Relaxed surfaces of HgZn3Te4 (I-42m)

Miller indices refer to the conventional cell with roughly a = 6.2 Å, c = 12.4 Å. A slab's termination, or an adsorbate's site, needn't be the most stable one. Unless it was free, the lattice is the bulk crystal's, which may come from another functional.

A (001) slab (3 Hg, 12 Te and 9 Zn atoms), relaxed in r2SCAN+rVV10 with the first 14 atoms held:
24
Lattice="6.1958 0 0 0 6.1958 0 0 0 32.7597" pbc="T T F"
Te 4.726 1.47 11.688
Te 1.47 4.726 11.688
Zn 0 0 13.297
Hg 3.098 3.098 13.297
Te 1.47 1.47 14.905
Te 4.726 4.726 14.905
Zn 3.098 0 16.38
Zn 0 3.098 16.38
Te 4.568 1.628 17.855
Te 1.628 4.568 17.855
Hg 0 0 19.463
Zn 3.098 3.098 19.463
Te 1.628 1.628 21.071
Te 4.568 4.568 21.071
Hg 0 0 8.358
Te 1.835 1.835 8.638
Te 4.361 4.361 8.638
Zn 3.098 0 10.181
Zn 0 3.098 10.181
Zn 3.098 0 22.574
Zn 0 3.098 22.574
Te 4.477 1.719 24.134
Te 1.719 4.477 24.134
Zn 0 0 24.227
